Relaxed point defects in PtAsP (P213)

Each is one defect in a periodic cell, named by the atoms that it adds and removes. Nearby atoms may have rearranged, and its site needn't be the most stable one. Unless it was free, the lattice is the bulk crystal's, which may come from another functional.

Pt in place of one As atom (As35P36Pt37, charge +1), relaxed in r2SCAN:
108
Lattice="0 -5.8663 -11.7326 -11.7326 0 5.8663 -5.8663 11.7326 0" pbc="T T T"
Pt -7.381 4.454 -10.321
Pt -4.343 1.52 -10.213
P -2.126 -5.063 -9.603
As -5.065 -0.802 -9.606
As -5.069 5.071 -9.596
P -5.053 -3.746 -8.003
As -8.006 -2.147 -8.002
As -2.131 -2.143 -8.011
P -10.921 2.128 -7.995
P -5.052 2.129 -8.001
As -8 3.727 -8.003
Pt -7.279 -4.458 -7.391
Pt -7.273 1.41 -7.387
Pt -7.277 7.277 -7.386
Pt -10.321 -1.52 -7.269
Pt -4.445 -1.526 -7.288
Pt -10.317 4.341 -7.283
Pt -4.453 4.345 -7.278
P -12.536 -0.802 -6.671
P -6.656 -0.807 -6.716
As -9.602 0.797 -6.66
As -3.733 0.796 -6.664
P -12.534 5.062 -6.679
P -6.67 5.062 -6.677
As -9.598 6.657 -6.666
As -9.601 -5.066 -6.649
As -12.524 -3.731 -5.066
As -6.649 -3.733 -5.089
P -3.723 -2.131 -5.07
As -12.531 2.141 -5.073
As -6.657 2.144 -5.076
P -15.47 3.743 -5.062
P -9.6 3.745 -5.062
P -3.735 3.746 -5.058
As -6.662 7.992 -5.068
P -9.586 -2.11 -5.041
Pt -13.256 -1.413 -4.459
Pt -7.337 -1.379 -4.535
Pt -1.514 -1.411 -4.453
Pt -13.255 4.46 -4.462
Pt -7.388 4.456 -4.46
Pt -10.216 1.526 -4.352
Pt -4.338 1.527 -4.351
Pt -10.206 7.382 -4.353
Pt -10.2 -4.333 -4.329
As -5.05 -0.789 -3.761
P -7.997 0.812 -3.756
As -10.945 -0.786 -3.724
P -13.859 0.81 -3.741
P -2.124 0.812 -3.734
As -10.939 5.069 -3.741
As -5.074 5.064 -3.729
P -13.843 6.687 -3.728
P -7.992 6.672 -3.733
P -10.908 -3.727 -2.11
Pt -7.971 -2.094 -2.11
P -10.925 2.142 -2.138
P -5.061 2.124 -2.135
As -13.873 3.731 -2.146
As -7.998 3.73 -2.137
P -10.917 7.982 -2.14
P -5.054 7.996 -2.123
As -7.997 9.595 -2.132
Pt -13.144 1.42 -1.523
Pt -7.291 1.398 -1.532
Pt -1.413 1.412 -1.515
Pt -13.104 7.213 -1.48
Pt -7.278 7.279 -1.518
Pt -10.395 -1.481 -1.37
Pt -4.465 -1.531 -1.423
Pt -4.454 4.342 -1.415
Pt -10.322 4.353 -1.414
P -12.574 -0.789 -0.803
P -6.693 -0.823 -0.825
As -9.631 0.816 -0.782
As -3.74 0.791 -0.799
P -12.537 5.03 -0.79
P -6.67 5.062 -0.811
As -15.463 6.655 -0.776
As -9.595 6.665 -0.79
As -3.735 6.659 -0.792
P -6.672 10.928 -0.805
As -12.526 2.138 0.797
As -6.664 2.125 0.788
P -9.601 3.747 0.812
P -3.735 3.733 0.801
As -12.52 7.977 0.814
As -6.661 8 0.795
P -15.49 9.602 0.817
P -9.601 9.607 0.804
Pt -7.381 4.45 1.408
Pt -13.252 4.454 1.423
Pt -13.267 10.307 1.404
Pt -10.21 1.529 1.531
Pt -4.346 1.515 1.516
Pt -16.08 7.38 1.531
Pt -10.206 7.383 1.525
As -10.939 -0.793 2.15
P -7.995 0.801 2.128
As -10.934 5.067 2.143
P -13.863 6.667 2.147
P -7.988 6.672 2.129
As -10.941 10.928 2.126
P -10.924 2.131 3.746
As -13.865 3.729 3.739
As -13.869 9.594 3.74
Pt -13.143 7.28 4.351
Pt -16.184 10.217 4.457

One As vacancy (As35P36Pt36, charge -5), relaxed in r2SCAN:
107
Lattice="0 -5.8663 -11.7326 -11.7326 0 5.8663 -5.8663 11.7326 0" pbc="T T T"
Pt -7.39 4.459 -10.321
Pt -4.345 1.517 -10.217
P -2.121 -5.049 -9.604
As -5.073 -0.808 -9.626
As -5.066 5.075 -9.596
P -5.054 -3.737 -8
As -7.985 -2.132 -8.012
As -2.119 -2.121 -7.988
P -10.928 2.13 -8.003
P -5.063 2.139 -8.006
As -8.008 3.749 -8.002
Pt -7.276 -4.449 -7.388
Pt -7.282 1.422 -7.433
Pt -7.26 7.297 -7.396
Pt -10.305 -1.533 -7.277
Pt -4.456 -1.52 -7.321
Pt -10.332 4.356 -7.285
Pt -4.452 4.36 -7.284
As -9.592 -5.071 -6.663
P -12.525 -0.816 -6.668
P -6.648 -0.774 -6.721
As -9.6 0.792 -6.673
As -3.762 0.795 -6.667
P -12.55 5.067 -6.667
P -6.668 5.08 -6.686
As -9.598 6.669 -6.663
As -12.52 -3.729 -5.066
As -6.682 -3.695 -5.051
P -3.765 -2.109 -5.06
As -12.532 2.137 -5.07
As -6.694 2.113 -5.068
P -9.606 3.737 -5.062
P -3.74 3.735 -5.064
P -15.463 3.75 -5.051
As -6.665 8.009 -5.078
P -9.555 -2.122 -5.019
Pt -7.388 -1.374 -4.545
Pt -7.386 4.457 -4.465
Pt -13.236 -1.41 -4.449
Pt -1.555 -1.415 -4.448
Pt -13.254 4.47 -4.442
Pt -10.205 -4.347 -4.345
Pt -10.214 1.507 -4.347
Pt -4.357 1.509 -4.343
Pt -10.224 7.392 -4.35
As -10.899 -0.822 -3.695
As -5.132 -0.808 -3.717
P -8.007 0.733 -3.719
P -13.857 0.805 -3.738
P -2.143 0.792 -3.726
As -10.939 5.065 -3.727
As -5.073 5.061 -3.735
P -13.849 6.726 -3.693
P -7.996 6.677 -3.74
As -8 3.714 -2.156
P -10.865 -3.692 -2.125
P -10.919 2.098 -2.118
P -5.066 2.115 -2.132
As -13.856 3.742 -2.117
P -10.991 8.027 -2.145
P -5.05 8 -2.138
As -8.01 9.582 -2.131
Pt -13.188 1.41 -1.524
Pt -7.273 1.407 -1.534
Pt -1.42 1.407 -1.512
Pt -13.103 7.217 -1.527
Pt -7.274 7.28 -1.528
Pt -10.391 -1.529 -1.374
Pt -4.456 -1.521 -1.413
Pt -10.316 4.311 -1.416
Pt -4.449 4.339 -1.412
P -6.842 -0.973 -0.979
P -12.571 -0.775 -0.776
As -9.584 0.735 -0.811
As -3.756 0.776 -0.797
P -12.51 5.031 -0.775
P -6.684 5.051 -0.832
As -15.425 6.694 -0.814
As -9.626 6.673 -0.828
As -3.737 6.661 -0.805
P -6.677 10.917 -0.818
As -12.54 8.016 0.743
P -15.442 9.591 0.735
As -12.541 2.106 0.796
As -6.667 2.104 0.767
P -9.608 3.724 0.796
P -3.725 3.736 0.801
As -6.673 8.003 0.783
P -9.617 9.613 0.793
Pt -13.253 4.412 1.42
Pt -7.395 4.434 1.39
Pt -13.258 10.316 1.41
Pt -10.21 1.503 1.508
Pt -4.346 1.521 1.515
Pt -16.073 7.382 1.51
Pt -10.226 7.389 1.508
As -10.924 -0.833 2.113
P -7.992 0.794 2.114
As -10.94 5.058 2.128
P -13.845 6.673 2.11
P -8.004 6.667 2.105
As -10.955 10.936 2.112
P -10.915 2.117 3.734
As -13.864 3.719 3.748
As -13.864 9.589 3.727
Pt -13.148 7.273 4.348
Pt -16.174 10.209 4.46

One As vacancy (As35P36Pt36, charge -4, atomic moments summing to 0.7 μB), relaxed in r2SCAN:
107
Lattice="0 -5.8663 -11.7326 -11.7326 0 5.8663 -5.8663 11.7326 0" pbc="T T T"
Pt -7.393 4.456 -10.325
Pt -4.347 1.52 -10.218
P -2.126 -5.053 -9.607
As -5.072 -0.806 -9.623
As -5.071 5.074 -9.599
P -5.056 -3.736 -7.999
As -7.987 -2.131 -8.009
As -2.116 -2.13 -8.001
P -10.929 2.132 -8.004
P -5.06 2.137 -8.005
As -8.01 3.746 -8.005
Pt -7.279 -4.448 -7.387
Pt -7.28 1.421 -7.425
Pt -7.266 7.292 -7.396
Pt -10.308 -1.531 -7.275
Pt -4.447 -1.517 -7.315
Pt -10.333 4.355 -7.285
Pt -4.452 4.357 -7.286
As -9.595 -5.069 -6.658
P -12.529 -0.814 -6.672
P -6.645 -0.778 -6.717
As -9.6 0.794 -6.672
As -3.753 0.797 -6.667
P -12.551 5.069 -6.665
P -6.669 5.075 -6.687
As -9.599 6.668 -6.663
As -12.525 -3.729 -5.07
As -6.683 -3.695 -5.051
P -3.758 -2.111 -5.059
As -12.531 2.141 -5.074
As -6.692 2.117 -5.066
P -15.465 3.75 -5.054
P -9.606 3.741 -5.064
P -3.74 3.736 -5.064
As -6.662 8.001 -5.077
P -9.563 -2.121 -5.021
Pt -13.24 -1.409 -4.454
Pt -7.393 -1.373 -4.535
Pt -1.534 -1.418 -4.452
Pt -7.388 4.459 -4.466
Pt -13.255 4.469 -4.442
Pt -10.209 -4.344 -4.344
Pt -10.215 1.514 -4.349
Pt -4.358 1.51 -4.344
Pt -10.224 7.394 -4.349
As -10.908 -0.811 -3.712
As -5.129 -0.807 -3.721
P -8.01 0.744 -3.719
P -13.857 0.808 -3.742
P -2.141 0.794 -3.728
As -10.939 5.068 -3.727
As -5.074 5.062 -3.735
P -13.852 6.725 -3.691
P -7.999 6.676 -3.74
As -8 3.72 -2.155
P -10.88 -3.709 -2.127
P -10.918 2.111 -2.125
P -5.071 2.116 -2.131
As -13.856 3.737 -2.118
P -10.995 8.025 -2.143
P -5.052 8.001 -2.137
As -8.015 9.586 -2.138
Pt -13.17 1.409 -1.527
Pt -7.279 1.406 -1.531
Pt -1.423 1.408 -1.514
Pt -13.11 7.214 -1.522
Pt -7.277 7.284 -1.531
Pt -10.359 -1.518 -1.392
Pt -4.462 -1.522 -1.418
Pt -10.317 4.316 -1.414
Pt -4.454 4.341 -1.412
P -6.849 -0.972 -0.978
P -12.564 -0.788 -0.794
As -9.59 0.762 -0.802
As -3.759 0.776 -0.797
P -12.511 5.03 -0.774
P -6.685 5.056 -0.83
As -15.429 6.691 -0.81
As -9.627 6.675 -0.826
As -3.738 6.662 -0.805
P -6.68 10.92 -0.819
As -12.541 8.014 0.746
As -12.539 2.112 0.798
As -6.667 2.109 0.769
P -9.608 3.729 0.799
P -3.729 3.737 0.798
As -6.674 8.003 0.783
P -15.448 9.595 0.757
P -9.623 9.611 0.79
Pt -13.253 4.415 1.42
Pt -7.393 4.438 1.393
Pt -13.261 10.317 1.408
Pt -10.211 1.508 1.515
Pt -4.348 1.522 1.515
Pt -16.074 7.382 1.512
Pt -10.226 7.388 1.509
As -10.924 -0.825 2.12
P -7.989 0.796 2.116
As -10.94 5.06 2.13
P -13.846 6.673 2.113
P -8.003 6.669 2.108
As -10.957 10.936 2.111
P -10.919 2.121 3.737
As -13.869 3.72 3.747
As -13.865 9.591 3.73
Pt -13.148 7.275 4.347
Pt -16.178 10.211 4.461

One As vacancy (As35P36Pt36, charge -3, atomic moments summing to 1.4 μB), relaxed in r2SCAN:
107
Lattice="0 -5.8663 -11.7326 -11.7326 0 5.8663 -5.8663 11.7326 0" pbc="T T T"
Pt -7.394 4.457 -10.318
Pt -4.347 1.523 -10.214
P -2.128 -5.053 -9.6
As -5.07 -0.803 -9.612
As -5.074 5.074 -9.596
P -5.058 -3.734 -7.995
As -7.991 -2.139 -8.003
As -2.122 -2.127 -7.994
P -10.929 2.133 -7.998
P -5.064 2.137 -7.999
As -8.011 3.743 -8
Pt -7.28 -4.454 -7.386
Pt -7.283 1.421 -7.405
Pt -7.268 7.292 -7.389
Pt -10.308 -1.523 -7.271
Pt -4.45 -1.515 -7.298
Pt -10.331 4.354 -7.283
Pt -4.458 4.358 -7.281
As -9.6 -5.073 -6.658
P -12.529 -0.813 -6.665
P -6.655 -0.784 -6.708
As -9.604 0.798 -6.661
As -3.75 0.803 -6.661
P -12.55 5.063 -6.667
P -6.675 5.073 -6.679
As -9.602 6.668 -6.662
As -12.529 -3.73 -5.065
As -6.677 -3.706 -5.054
P -3.749 -2.113 -5.054
As -12.533 2.142 -5.068
As -6.69 2.117 -5.058
P -9.605 3.743 -5.061
P -3.74 3.741 -5.059
P -15.467 3.751 -5.055
As -6.668 8.005 -5.071
P -9.569 -2.122 -5.022
Pt -7.384 -1.387 -4.514
Pt -7.39 4.457 -4.457
Pt -13.246 -1.409 -4.448
Pt -1.531 -1.411 -4.446
Pt -13.255 4.471 -4.44
Pt -10.209 -4.342 -4.34
Pt -10.215 1.518 -4.342
Pt -4.358 1.517 -4.34
Pt -10.22 7.394 -4.349
As -10.911 -0.809 -3.706
As -5.113 -0.803 -3.722
P -8.009 0.749 -3.715
P -13.858 0.811 -3.733
P -2.141 0.799 -3.727
As -10.937 5.073 -3.729
As -5.076 5.066 -3.732
P -13.856 6.717 -3.703
P -7.999 6.675 -3.736
P -10.882 -3.704 -2.123
P -10.917 2.12 -2.121
P -5.073 2.111 -2.123
As -13.869 3.743 -2.123
As -8.004 3.721 -2.145
P -10.972 8.021 -2.141
P -5.057 7.994 -2.131
As -8.01 9.588 -2.133
Pt -13.164 1.419 -1.517
Pt -7.286 1.406 -1.526
Pt -1.422 1.406 -1.513
Pt -13.119 7.236 -1.514
Pt -7.28 7.282 -1.522
Pt -10.363 -1.515 -1.388
Pt -4.463 -1.524 -1.415
Pt -10.32 4.338 -1.412
Pt -4.455 4.336 -1.413
P -6.846 -0.968 -0.973
P -12.565 -0.778 -0.787
As -9.596 0.766 -0.796
As -3.759 0.776 -0.79
P -12.524 5.034 -0.777
P -6.681 5.056 -0.821
As -15.442 6.686 -0.803
As -9.624 6.678 -0.813
As -3.737 6.659 -0.797
P -6.679 10.92 -0.811
As -12.538 2.124 0.805
As -6.667 2.111 0.775
P -9.607 3.735 0.805
P -3.732 3.738 0.803
As -12.538 8.011 0.766
As -6.672 8.004 0.791
P -15.45 9.601 0.761
P -9.623 9.618 0.796
Pt -13.254 4.439 1.427
Pt -7.391 4.445 1.401
Pt -13.259 10.315 1.412
Pt -10.212 1.514 1.521
Pt -4.349 1.523 1.521
Pt -16.079 7.388 1.516
Pt -10.221 7.393 1.515
As -10.926 -0.818 2.123
P -7.991 0.793 2.117
As -10.936 5.068 2.138
P -13.857 6.679 2.125
P -8.001 6.674 2.12
As -10.957 10.941 2.116
P -10.921 2.127 3.743
As -13.867 3.721 3.749
As -13.87 9.589 3.734
Pt -13.147 7.275 4.353
Pt -16.184 10.205 4.459
